Relaxed structures from a DFT study of C on O's site in Ta2O5 (C2/c)

They can include metastable forms and reference structures, such as a clean host or a free molecule. Learned potentials proposed many of the starting structures, and made any amorphous part.

A periodic cell (CO49Ta20, charge +6), relaxed in r2SCAN:
70
Lattice="6.4114 -7.3006 0.0282 -7.7548 -2.4335 5.341 -5.068 -7.3006 -5.3974" pbc="T T T"
Ta -3.778 -11.037 -4.169
Ta -0.77 -13.393 -4.101
O -5.412 -6.834 -4.005
Ta -3.738 -6.015 -3.756
O -1.697 -10.058 -3.448
O -1.769 -14.957 -3.315
O -4.206 -9.526 -2.951
O 2.011 -11.866 -2.668
O -0.781 -12.442 -2.498
O -7.114 -10.005 -2.485
O -0.696 -7.632 -2.474
O -3.35 -11.826 -2.075
O 3.223 -9.347 -1.997
O -3.259 -6.977 -1.985
Ta -1.754 -10.891 -1.788
Ta -4.277 -8.575 -1.37
Ta -7.769 -8.431 -1.439
Ta -1.353 -6.172 -1.395
O -6.057 -12.654 -1.301
O -6.005 -7.764 -1.348
O 0.372 -5.39 -1.28
Ta -4.319 -13.442 -1.164
Ta 2.43 -10.807 -1.187
Ta 2.106 -6.217 -1.177
O 0.294 -10.621 -0.936
O -2.405 -9.436 -0.661
O -2.386 -14.218 -0.635
O -8.84 -11.772 -0.648
O 3.988 -6.969 -0.629
O -2.536 -4.593 -0.639
O -4.934 -10.049 -0.25
O 1.451 -2.735 -0.311
C 0.098 -11.632 -0.119
O 1.435 -7.692 -0.147
O -4.937 -14.862 -0.037
O -7.847 -14.32 0.164
O -1.113 -11.883 0.155
O -7.8 -9.412 0.174
O -1.404 -7.08 0.2
O -5.254 -4.938 0.213
O -1.443 -2.211 0.158
O -3.933 -7.737 0.611
O -3.753 -12.447 0.651
O 2.437 -5.245 0.71
O -3.93 -2.775 0.703
O -10.363 -10.024 0.78
Ta -8.266 -10.932 1.229
Ta -1.977 -8.587 1.289
Ta -8.537 -6.199 1.334
O -0.426 -4.462 1.276
O -6.588 -11.71 1.44
Ta -4.822 -10.876 1.378
O -6.679 -6.742 1.416
Ta -2.159 -3.635 1.357
O -0.26 -9.34 1.454
Ta 1.466 -8.502 1.543
Ta -4.828 -6.468 1.594
O -3.054 -10.085 2.029
O -9.533 -7.635 2.089
O -3.362 -5.15 2.068
O -5.559 -9.401 2.469
O 0.769 -7.048 2.617
O -2.177 -7.513 2.801
O -8.457 -5.093 2.801
O -4.685 -6.932 3.433
O -4.576 -2.15 3.374
Ta -2.648 -10.907 4.001
Ta -2.739 -6.06 4
O -0.882 -10.205 4.056
Ta -5.529 -3.422 4.498

A periodic cell (CO49Ta20, charge +4), relaxed in r2SCAN:
70
Lattice="6.4114 -7.3006 0.0282 -7.7548 -2.4335 5.341 -5.068 -7.3006 -5.3974" pbc="T T T"
Ta -0.754 -13.364 -4.147
Ta -3.715 -10.967 -4.079
O -5.401 -6.824 -4.07
Ta -3.648 -6.168 -3.913
O -1.76 -14.926 -3.383
O -1.689 -10.055 -3.391
O -4.213 -9.476 -2.868
O 2.125 -11.923 -2.741
O -0.743 -12.428 -2.541
O -7.107 -9.961 -2.536
O -0.7 -7.627 -2.522
O 3.18 -9.34 -2.055
O -3.273 -11.795 -2.016
O -3.23 -6.962 -2.033
Ta -1.659 -10.895 -1.715
Ta -7.794 -8.406 -1.497
O -6.022 -7.702 -1.407
Ta -1.342 -6.172 -1.441
O -6.028 -12.61 -1.333
Ta 2.455 -10.854 -1.29
Ta -4.292 -8.472 -1.305
O 0.37 -5.354 -1.33
Ta -4.303 -13.436 -1.216
Ta 2.118 -6.142 -1.214
O 0.444 -10.873 -0.827
O -2.393 -14.183 -0.679
O -8.827 -11.779 -0.706
O -2.38 -9.426 -0.657
O 3.98 -6.935 -0.672
O -2.519 -4.608 -0.668
O -4.937 -9.966 -0.221
O 1.456 -7.64 -0.165
O 1.438 -2.673 -0.195
O -4.933 -14.843 -0.094
C 0.223 -11.886 0.016
O -7.84 -14.297 0.11
O -7.778 -9.367 0.122
O -1.478 -2.195 0.076
O -1.057 -11.969 0.153
O -1.386 -7.04 0.169
O -3.783 -12.431 0.636
O -3.953 -7.539 0.61
O -10.317 -10.058 0.656
O 2.459 -5.199 0.692
O -3.954 -2.831 0.672
Ta -8.395 -10.871 1.124
O -6.673 -11.665 1.337
Ta -2.067 -8.509 1.267
O -6.726 -6.823 1.345
Ta -8.557 -6.184 1.298
O -0.364 -4.398 1.29
Ta -2.122 -3.624 1.315
Ta -4.908 -10.889 1.357
O -0.308 -9.233 1.394
Ta 1.461 -8.526 1.476
Ta -4.983 -6.174 1.601
O -3.094 -10.05 2.001
O -9.516 -7.655 2.024
O -3.15 -5.181 1.992
O -5.596 -9.439 2.492
O -5.616 -4.543 2.527
O 0.802 -7.015 2.564
O -2.115 -7.532 2.836
O -8.482 -5.081 2.767
O -4.655 -6.929 3.346
O -4.552 -2.048 3.36
Ta -2.664 -10.86 3.939
Ta -2.707 -6.029 3.941
O -0.937 -10.138 4.074
Ta -5.576 -3.577 4.101

A periodic cell (CO49Ta20, charge +1, atomic moments summing to 0.6 μB), relaxed in r2SCAN:
70
Lattice="6.4114 -7.3006 0.0282 -7.7548 -2.4335 5.341 -5.068 -7.3006 -5.3974" pbc="T T T"
Ta -0.787 -13.398 -4.103
O -5.423 -6.817 -4.062
Ta -3.677 -10.959 -4.003
Ta -3.656 -6.107 -3.964
O -1.802 -14.941 -3.37
O -1.823 -10.083 -3.413
O 2.045 -11.869 -2.862
O -4.322 -9.466 -2.862
O -0.786 -12.436 -2.534
O -7.159 -9.97 -2.538
O -0.768 -7.639 -2.548
O -3.326 -11.818 -2.043
O 3.176 -9.353 -2.028
O -3.299 -6.962 -2.046
Ta -1.552 -10.95 -1.451
Ta -1.394 -6.197 -1.522
Ta 1.959 -10.751 -1.406
Ta -7.872 -8.461 -1.43
O -6.093 -7.762 -1.373
O 0.314 -5.346 -1.374
Ta -4.318 -13.375 -1.27
O -6.075 -12.637 -1.332
O 0.2 -10.147 -1.346
Ta -4.329 -8.496 -1.292
Ta 2.098 -6.073 -1.239
O -2.475 -14.239 -0.686
O -8.871 -11.83 -0.718
O -2.503 -9.384 -0.703
O 3.944 -6.954 -0.665
O -2.812 -4.773 -0.539
O -4.975 -14.87 -0.164
O -5.012 -10.01 -0.208
O 1.418 -7.571 -0.154
C -4.14 -5.138 -0.228
O 1.431 -2.703 -0.179
O -7.871 -14.329 0.137
O -1.489 -11.862 0.142
O -7.865 -9.457 0.126
O -1.451 -7.053 0.117
O -1.488 -2.241 0.067
O -10.37 -10.07 0.631
O -3.983 -2.753 0.631
O -3.953 -12.5 0.671
O -3.967 -7.72 0.694
O 2.43 -5.209 0.687
Ta -8.528 -11.03 1.152
Ta -2.113 -8.539 1.241
O -6.71 -6.695 1.166
Ta -8.531 -6.074 1.232
O -0.338 -9.251 1.343
O -0.39 -4.353 1.297
Ta -2.16 -3.614 1.317
O -6.746 -11.681 1.353
Ta -4.964 -10.933 1.376
Ta 1.422 -8.527 1.437
Ta -4.914 -6.135 1.457
O -3.131 -10.09 1.981
O -9.557 -7.619 2.013
O -3.084 -5.189 2.09
O -5.644 -9.448 2.515
O -5.616 -4.569 2.47
O 0.751 -7.026 2.551
O -2.099 -7.581 2.827
O -8.484 -5.119 2.794
O -4.607 -6.959 3.326
O -4.614 -2.082 3.346
Ta -2.776 -10.909 3.927
Ta -2.749 -6.095 3.943
O -1 -10.205 4.026
Ta -5.647 -3.624 4.064

A periodic cell (CO49Ta20), relaxed in r2SCAN:
70
Lattice="6.4114 -7.3006 0.0282 -7.7548 -2.4335 5.341 -5.068 -7.3006 -5.3974" pbc="T T T"
Ta -0.78 -13.426 -4.167
O -5.407 -6.842 -4.105
Ta -3.656 -10.989 -3.961
Ta -3.675 -6.1 -3.926
O -1.782 -14.956 -3.381
O -1.749 -10.073 -3.392
O 2.092 -11.953 -2.788
O -4.271 -9.502 -2.821
O -0.757 -12.428 -2.628
O -7.175 -10.01 -2.577
O -0.763 -7.559 -2.549
O -3.23 -11.819 -2.016
O 3.139 -9.404 -2.044
O -3.269 -6.988 -2.036
Ta -1.397 -10.871 -1.567
O 0.326 -10.081 -1.473
Ta -7.86 -8.491 -1.487
O -6.068 -12.657 -1.362
O -6.074 -7.81 -1.418
Ta -1.454 -6.116 -1.42
Ta -4.293 -13.336 -1.256
Ta 2.083 -6.049 -1.263
O 0.294 -5.346 -1.314
Ta 1.998 -11.013 -1.159
Ta -4.321 -8.525 -1.244
O -2.388 -14.202 -0.69
O -8.857 -11.804 -0.702
O -2.43 -9.47 -0.66
O 3.931 -6.978 -0.683
O -2.67 -4.663 -0.612
O -4.905 -14.814 -0.109
O -4.963 -9.992 -0.135
O 1.43 -7.552 -0.116
C -5.759 -4.964 -0.075
O 1.439 -2.685 -0.096
O -0.73 -12.009 -0.028
O -7.837 -14.344 0.092
O -7.836 -9.423 0.115
O -1.393 -7.062 0.142
O -1.458 -2.257 0.067
O -3.77 -12.418 0.61
O -3.899 -7.613 0.601
O -10.348 -10.063 0.667
O 2.454 -5.218 0.694
O -3.958 -2.758 0.677
Ta -8.504 -10.928 1.186
Ta -8.477 -6.201 1.232
O -6.735 -11.679 1.26
Ta -2.115 -8.535 1.265
O -0.355 -4.398 1.337
Ta -2.13 -3.669 1.255
O -0.337 -9.254 1.366
Ta 1.424 -8.521 1.445
O -6.733 -6.885 1.424
Ta -4.96 -6.063 1.387
Ta -4.972 -10.992 1.451
O -3.138 -10.048 1.997
O -9.509 -7.614 2.005
O -3.155 -5.202 1.996
O -5.661 -9.476 2.519
O 0.791 -7.022 2.581
O -5.64 -4.614 2.611
O -8.466 -5.064 2.69
O -2.113 -7.539 2.81
O -4.637 -6.964 3.414
O -4.618 -2.065 3.377
Ta -2.817 -10.961 3.893
Ta -2.802 -6.055 3.943
O -1.043 -10.221 4.045
Ta -5.676 -3.606 4.117

A periodic cell (CO119Ta48, charge -2), relaxed in r2SCAN:
168
Lattice="-12.8228 0 -0.0563 -3.7247 7.3006 -10.7666 -3.7247 -7.3006 -10.7666" pbc="T T T"
O -17.803 -0.342 -20.894
O -7.782 0.494 -20.182
O -10.589 -0.358 -19.55
O -13.086 0.259 -19.001
O -15.961 -0.274 -18.736
O -12.096 -2.094 -18.182
O -18.464 0.345 -18.229
Ta -10.268 -1.214 -17.604
O -8.491 -0.548 -17.556
Ta -16.641 1.246 -17.624
O -14.863 1.94 -17.533
Ta -6.69 -1.141 -17.384
Ta -13.086 1.243 -17.433
O -17.656 -2.094 -16.887
O -11.257 0.341 -16.851
O -17.63 2.781 -16.889
C -7.541 1.963 -16.517
O -7.351 -2.697 -16.297
O -13.765 -0.277 -16.322
O -16.643 0.263 -16.06
O -10.246 -2.173 -16.029
O -10.288 2.709 -16.012
O -12.751 -2.787 -15.493
O -6.309 -0.417 -15.451
O -12.785 2.08 -15.491
Ta -17.326 3.615 -14.951
Ta -10.909 -3.671 -14.908
Ta -17.32 -1.237 -14.94
Ta -10.878 1.181 -14.906
O -9.131 -4.374 -14.823
O -15.536 -1.952 -14.847
O -9.168 0.454 -14.767
Ta -7.348 1.222 -14.812
O -15.553 2.92 -14.835
Ta -7.353 -3.658 -14.734
Ta -13.768 -1.231 -14.749
Ta -13.771 3.617 -14.742
O -11.933 -0.355 -14.169
O -5.508 2.073 -14.151
O -11.932 4.515 -14.175
O -5.503 -2.797 -14.138
O -14.426 -4.592 -13.658
O -8.015 -2.172 -13.607
O -14.444 0.259 -13.624
O -8.024 2.705 -13.619
O -14.437 5.132 -13.619
O -17.321 -5.149 -13.371
O -17.314 -0.281 -13.364
O -17.335 4.588 -13.374
O -10.906 -2.703 -13.344
O -10.922 2.161 -13.331
O -7.007 -4.528 -12.779
O -13.414 -2.092 -12.807
O -13.434 2.774 -12.797
O -7.015 5.213 -12.781
O -6.986 0.306 -12.662
Ta -11.576 -6.075 -12.236
O -9.8 -5.363 -12.151
Ta -5.166 -3.64 -12.199
O -16.211 -2.937 -12.164
Ta -11.582 -1.188 -12.227
Ta -5.197 1.21 -12.194
O -16.229 1.925 -12.153
Ta -11.584 3.657 -12.229
Ta -5.171 6.085 -12.207
Ta -14.432 -3.64 -12.073
O -9.803 -0.499 -12.119
Ta -8.033 3.65 -12.061
O -9.809 4.369 -12.137
Ta -14.439 6.108 -12.051
Ta -8.025 -6.068 -12.046
Ta -8.023 -1.2 -12.034
Ta -14.462 1.218 -12.042
O -12.582 -4.526 -11.507
O -12.581 0.356 -11.489
O -6.187 2.78 -11.46
O -12.605 5.21 -11.494
O -6.177 -2.107 -11.442
O -15.089 -5.163 -11.002
O -8.683 -2.716 -10.912
O -15.075 -0.268 -10.923
O -8.694 2.155 -10.922
O -15.122 4.609 -10.936
O -8.704 7.03 -10.934
O -11.568 -7.033 -10.668
O -11.574 -2.169 -10.666
O -5.166 -4.617 -10.636
O -5.16 0.268 -10.604
O -11.577 2.714 -10.648
O -5.176 5.135 -10.627
O -7.68 -5.226 -10.104
O -14.079 -2.796 -10.142
O -7.686 -0.367 -10.066
O -14.092 2.106 -10.114
O -7.689 4.519 -10.092
Ta -5.839 -6.123 -9.522
O -10.461 -4.39 -9.463
Ta -12.234 -3.674 -9.549
Ta -5.832 -1.244 -9.506
Ta -12.255 1.208 -9.536
Ta -5.855 3.626 -9.52
O -10.49 5.361 -9.464
Ta -12.279 6.079 -9.543
Ta -15.124 -6.033 -9.367
O -4.06 -1.95 -9.429
O -10.476 0.495 -9.45
Ta -8.699 1.184 -9.355
O -4.07 2.937 -9.409
Ta -15.12 3.649 -9.362
Ta -8.721 6.059 -9.367
Ta -8.687 -3.679 -9.344
Ta -15.101 -1.278 -9.338
O -13.228 -5.228 -8.818
O -6.854 -2.787 -8.765
O -13.248 -0.329 -8.823
O -6.86 2.075 -8.777
O -13.264 4.519 -8.798
O -2.894 -4.534 -8.301
O -9.372 -2.175 -8.242
O -2.965 0.283 -8.221
O -9.367 2.695 -8.237
O -2.935 5.138 -8.174
O -5.873 -5.134 -7.968
O -12.217 -2.716 -7.982
O -12.25 2.17 -7.964
O -5.843 -0.269 -7.94
O -5.874 4.572 -7.945
O -14.698 -2.023 -7.497
O -8.364 -4.528 -7.411
O -8.359 0.341 -7.404
O -14.761 2.778 -7.43
Ta -12.975 -1.234 -6.87
Ta -12.926 3.673 -6.851
Ta -6.466 -3.627 -6.821
O -4.764 -2.825 -6.757
O -11.158 -0.51 -6.787
Ta -6.517 1.228 -6.829
O -11.145 4.373 -6.761
Ta -9.401 -1.205 -6.673
O -4.742 1.938 -6.732
Ta -9.375 3.658 -6.667
Ta -2.961 1.231 -6.649
Ta -3.069 -3.79 -6.539
O -7.536 -2.097 -6.092
O -13.945 0.352 -6.116
O -7.532 2.776 -6.092
O -10.043 2.151 -5.562
O -10.05 -2.704 -5.542
O -3.632 -0.263 -5.526
O -12.932 -2.168 -5.28
O -6.517 0.263 -5.261
O -12.922 2.702 -5.281
O -2.625 -2.781 -4.703
O -9.029 -0.352 -4.727
O -2.613 2.089 -4.694
Ta -7.192 -1.254 -4.16
Ta -13.599 1.193 -4.18
O -5.412 -1.947 -4.054
O -11.821 0.486 -4.08
Ta -3.632 -1.246 -3.967
Ta -10.047 1.191 -3.987
O -1.792 -0.353 -3.382
O -8.198 2.079 -3.418
O -4.299 0.263 -2.847
O -7.192 -0.277 -2.591
O -9.697 0.348 -2.048
O -12.498 -0.498 -1.398
O -2.463 0.337 -0.698

A periodic cell (CO119Ta48), relaxed in r2SCAN:
168
Lattice="-12.8228 0 -0.0563 -3.7247 7.3006 -10.7666 -3.7247 -7.3006 -10.7666" pbc="T T T"
O -17.813 -0.337 -20.899
O -7.803 0.498 -20.194
O -10.596 -0.34 -19.548
O -13.114 0.259 -19.009
O -15.965 -0.326 -18.745
O -18.489 0.315 -18.253
O -12.083 -2.086 -18.186
Ta -16.629 1.108 -17.678
Ta -10.245 -1.199 -17.601
O -8.464 -0.51 -17.524
O -14.914 1.945 -17.537
Ta -6.688 -1.199 -17.385
Ta -13.132 1.221 -17.437
O -17.654 -2.109 -16.89
O -11.274 0.356 -16.877
O -17.995 2.532 -16.759
C -6.563 2.142 -16.363
O -7.359 -2.728 -16.308
O -13.78 -0.278 -16.333
O -16.645 0.228 -16.063
O -10.241 -2.156 -16.028
O -10.3 2.746 -16.023
O -12.744 -2.783 -15.503
O -12.775 2.088 -15.504
O -6.306 -0.465 -15.416
O -9.087 0.621 -14.975
Ta -10.908 -3.671 -14.92
Ta -17.317 -1.258 -14.915
Ta -10.9 1.195 -14.937
O -15.589 2.96 -14.874
Ta -17.383 3.674 -14.888
O -9.131 -4.377 -14.821
O -15.523 -1.968 -14.845
Ta -13.765 -1.245 -14.755
Ta -13.804 3.631 -14.771
Ta -7.353 -3.675 -14.729
Ta -7.256 1.199 -14.746
O -11.907 -0.351 -14.192
O -11.937 4.526 -14.185
O -5.501 -2.815 -14.139
O -5.419 2.082 -14.042
O -14.437 -4.591 -13.656
O -14.423 0.272 -13.653
O -7.975 2.729 -13.657
O -8.008 -2.154 -13.628
O -14.447 5.136 -13.637
O -17.316 -5.145 -13.358
O -10.903 -2.706 -13.351
O -10.903 2.156 -13.357
O -17.286 -0.291 -13.346
O -17.309 4.629 -13.345
O -7.014 -4.515 -12.773
O -13.408 -2.086 -12.815
O -6.959 0.345 -12.798
O -13.42 2.786 -12.829
O -7.002 5.232 -12.776
Ta -11.566 3.661 -12.261
Ta -11.588 -6.064 -12.234
Ta -5.166 -3.637 -12.196
O -16.215 -2.926 -12.155
Ta -11.563 -1.197 -12.241
O -9.784 -0.481 -12.177
Ta -5.13 1.227 -12.174
O -9.792 4.364 -12.161
Ta -5.19 6.14 -12.176
O -9.817 -5.346 -12.134
Ta -14.438 -3.633 -12.081
Ta -8.005 -1.179 -12.066
Ta -14.413 1.239 -12.083
O -16.186 1.947 -12.136
Ta -8.01 3.657 -12.075
Ta -14.454 6.112 -12.072
Ta -8.042 -6.046 -12.036
O -12.6 -4.521 -11.496
O -6.18 -2.088 -11.463
O -12.583 0.349 -11.504
O -6.173 2.774 -11.454
O -12.597 5.212 -11.501
O -15.092 -5.148 -10.985
O -8.704 -2.688 -10.957
O -15.098 -0.272 -10.98
O -8.685 2.16 -10.951
O -15.11 4.609 -10.948
O -8.703 7.04 -10.927
O -11.583 -7.03 -10.66
O -11.573 -2.162 -10.672
O -11.58 2.707 -10.682
O -5.181 -4.591 -10.616
O -5.152 0.255 -10.599
O -5.178 5.152 -10.623
O -7.694 -5.2 -10.09
O -14.086 -2.777 -10.139
O -7.673 -0.344 -10.11
O -14.085 2.09 -10.132
O -7.685 4.523 -10.104
Ta -12.26 -3.664 -9.552
Ta -12.243 1.209 -9.555
Ta -12.257 6.029 -9.601
Ta -5.853 -6.088 -9.499
O -10.488 -4.379 -9.473
Ta -5.836 -1.241 -9.512
O -10.467 0.496 -9.47
Ta -5.846 3.634 -9.52
O -10.48 5.351 -9.476
Ta -15.133 -6.08 -9.389
Ta -8.724 -3.645 -9.391
O -4.053 -1.947 -9.388
Ta -15.099 -1.22 -9.408
Ta -8.693 1.203 -9.376
O -4.069 2.931 -9.425
Ta -15.115 3.632 -9.384
Ta -8.7 6.06 -9.368
O -13.285 -5.196 -8.766
O -6.883 -2.781 -8.793
O -13.26 -0.34 -8.821
O -6.856 2.086 -8.782
O -13.262 4.511 -8.82
O -3.006 -4.544 -8.315
O -9.382 -2.155 -8.254
O -9.363 2.705 -8.257
O -2.947 0.272 -8.222
O -2.944 5.118 -8.188
O -12.226 -2.689 -7.996
O -12.242 2.163 -7.983
O -5.861 -5.136 -7.922
O -5.854 -0.28 -7.941
O -5.858 4.599 -7.949
O -14.715 -2.072 -7.477
O -8.403 -4.517 -7.425
O -8.358 0.353 -7.423
O -14.754 2.769 -7.445
Ta -12.923 -1.194 -6.874
Ta -12.919 3.663 -6.858
Ta -6.627 -3.641 -6.843
Ta -3.103 -3.509 -6.774
O -11.153 -0.468 -6.767
Ta -6.513 1.234 -6.835
O -4.736 1.94 -6.751
O -11.142 4.371 -6.776
O -4.858 -2.884 -6.72
Ta -9.385 -1.181 -6.684
Ta -9.369 3.665 -6.682
Ta -2.96 1.237 -6.65
O -7.565 -2.065 -6.096
O -13.943 0.331 -6.112
O -7.526 2.782 -6.099
O -10.056 -2.69 -5.565
O -10.04 2.163 -5.568
O -3.648 -0.255 -5.54
O -12.939 -2.255 -5.364
O -6.524 0.274 -5.264
O -12.917 2.694 -5.291
O -2.6 -2.69 -4.71
O -9.034 -0.339 -4.733
O -2.609 2.084 -4.701
Ta -13.593 1.2 -4.169
O -5.418 -1.926 -4.052
Ta -7.194 -1.232 -4.148
O -11.821 0.481 -4.083
Ta -3.644 -1.208 -3.958
Ta -10.049 1.201 -3.996
O -1.794 -0.327 -3.364
O -8.203 2.088 -3.413
O -4.306 0.295 -2.839
O -7.194 -0.267 -2.576
O -9.703 0.347 -2.048
O -12.501 -0.477 -1.39
O -2.475 0.369 -0.68

A periodic cell (CO119Ta48, charge +2), relaxed in r2SCAN:
168
Lattice="-12.8228 0 -0.0563 -3.7247 7.3006 -10.7666 -3.7247 -7.3006 -10.7666" pbc="T T T"
O -17.822 -0.362 -20.901
O -7.798 0.452 -20.205
O -10.58 -0.359 -19.538
O -13.072 0.268 -18.985
O -15.978 -0.274 -18.739
O -12.068 -2.082 -18.162
O -18.483 0.303 -18.215
Ta -10.219 -1.21 -17.6
Ta -16.651 1.197 -17.628
O -8.451 -0.475 -17.501
O -14.871 1.922 -17.511
Ta -6.691 -1.239 -17.438
Ta -13.08 1.241 -17.429
O -17.671 -2.094 -16.881
O -17.823 2.687 -16.857
O -11.173 0.411 -16.844
O -7.358 -2.703 -16.291
O -13.693 -0.243 -16.275
O -9.398 2.606 -16.159
C -8.136 2.437 -16.101
O -10.251 -2.157 -16.019
O -16.643 0.253 -16.05
O -12.752 -2.787 -15.48
O -6.35 -0.306 -15.514
O -12.566 2.159 -15.535
Ta -17.329 3.613 -14.955
Ta -10.909 -3.677 -14.906
O -15.554 -1.961 -14.854
Ta -17.324 -1.253 -14.948
Ta -10.93 1.068 -14.876
O -15.537 2.916 -14.876
O -9.134 -4.379 -14.817
Ta -13.759 3.636 -14.756
Ta -7.358 -3.682 -14.723
Ta -13.79 -1.275 -14.738
O -9.129 0.385 -14.75
Ta -7.357 1.04 -14.545
O -5.55 2.057 -14.158
O -11.919 4.531 -14.174
O -5.521 -2.776 -14.15
O -11.895 -0.37 -14.135
O -14.412 0.258 -13.651
O -14.424 5.115 -13.656
O -14.438 -4.621 -13.633
O -8.016 -2.168 -13.598
O -8.008 2.683 -13.584
O -17.326 -5.143 -13.374
O -17.368 -0.26 -13.387
O -10.852 2.207 -13.431
O -17.333 4.569 -13.388
O -10.915 -2.723 -13.325
O -7.013 -4.529 -12.78
O -13.424 -2.099 -12.807
O -13.384 2.755 -12.841
O -7.002 5.21 -12.786
O -7.059 0.351 -12.684
Ta -11.585 -6.073 -12.225
Ta -5.17 -3.647 -12.199
O -16.219 -2.936 -12.176
Ta -11.578 -1.253 -12.174
Ta -5.118 1.286 -12.216
O -16.18 1.959 -12.189
Ta -11.555 3.669 -12.249
Ta -5.166 6.089 -12.208
O -9.807 -5.363 -12.128
Ta -14.451 -3.656 -12.066
O -9.816 -0.519 -12.097
Ta -14.4 1.226 -12.078
O -9.791 4.386 -12.132
Ta -14.433 6.085 -12.076
Ta -8.037 -6.074 -12.046
Ta -8.056 -1.263 -11.99
Ta -8.019 3.674 -12.033
O -12.609 -4.535 -11.479
O -6.185 -2.087 -11.459
O -12.586 0.321 -11.491
O -6.161 2.785 -11.465
O -12.582 5.196 -11.491
O -15.103 -0.264 -10.985
O -15.093 4.576 -10.972
O -15.123 -5.132 -10.922
O -8.726 -2.748 -10.914
O -8.68 2.164 -10.92
O -8.693 7.027 -10.919
O -11.588 -7.041 -10.656
O -11.56 2.672 -10.695
O -5.175 -4.61 -10.633
O -11.568 -2.194 -10.605
O -5.125 0.313 -10.637
O -5.164 5.129 -10.636
O -7.694 -5.225 -10.095
O -14.095 -2.783 -10.121
O -7.672 -0.362 -10.085
O -14.072 2.077 -10.141
O -7.67 4.518 -10.086
Ta -5.79 -1.156 -9.574
Ta -12.243 6.05 -9.55
Ta -5.841 -6.133 -9.54
Ta -12.302 -3.693 -9.525
O -4.046 -1.932 -9.474
Ta -12.227 1.199 -9.548
Ta -5.824 3.629 -9.51
Ta -15.125 -6.145 -9.379
O -10.518 -4.432 -9.437
Ta -8.773 -3.736 -9.353
Ta -15.103 -1.211 -9.403
O -10.459 0.482 -9.442
Ta -8.688 1.198 -9.355
O -4.054 2.912 -9.435
Ta -15.097 3.611 -9.4
O -10.47 5.354 -9.437
Ta -8.69 6.056 -9.352
O -13.308 -5.226 -8.779
O -6.825 -2.772 -8.826
O -13.251 -0.352 -8.812
O -6.848 2.087 -8.775
O -13.269 4.517 -8.808
O -9.336 -2.203 -8.234
O -2.953 0.288 -8.236
O -9.357 2.696 -8.237
O -2.969 5.116 -8.242
O -3.017 -4.691 -8.129
O -5.847 -5.146 -7.976
O -12.282 -2.732 -7.956
O -5.834 -0.261 -7.966
O -12.24 2.167 -7.982
O -5.818 4.597 -7.935
O -14.789 -2.049 -7.463
O -8.314 -4.522 -7.418
O -8.341 0.322 -7.407
O -14.756 2.775 -7.446
Ta -6.482 -3.5 -7.078
O -4.745 -2.808 -6.903
Ta -12.929 -1.194 -6.873
Ta -12.916 3.659 -6.861
O -11.14 -0.516 -6.775
Ta -6.507 1.235 -6.831
O -11.141 4.373 -6.758
Ta -2.962 -3.585 -6.667
Ta -9.373 -1.207 -6.67
Ta -2.956 1.233 -6.65
O -4.731 1.935 -6.734
Ta -9.366 3.664 -6.671
O -7.499 -2.175 -6.064
O -13.933 0.342 -6.126
O -7.523 2.775 -6.085
O -10.035 -2.718 -5.567
O -10.032 2.159 -5.555
O -3.611 -0.282 -5.537
O -12.968 -2.21 -5.324
O -6.506 0.245 -5.274
O -12.923 2.695 -5.292
O -2.653 -2.831 -4.709
O -9.013 -0.367 -4.742
O -2.613 2.085 -4.701
Ta -13.59 1.192 -4.177
O -5.396 -1.965 -4.062
Ta -7.167 -1.233 -4.136
O -11.815 0.481 -4.093
Ta -3.632 -1.231 -3.959
Ta -10.037 1.183 -3.993
O -1.784 -0.363 -3.39
O -8.2 2.078 -3.407
O -4.309 0.262 -2.853
O -7.168 -0.271 -2.572
O -9.688 0.326 -2.048
O -12.481 -0.516 -1.417
O -2.461 0.335 -0.704
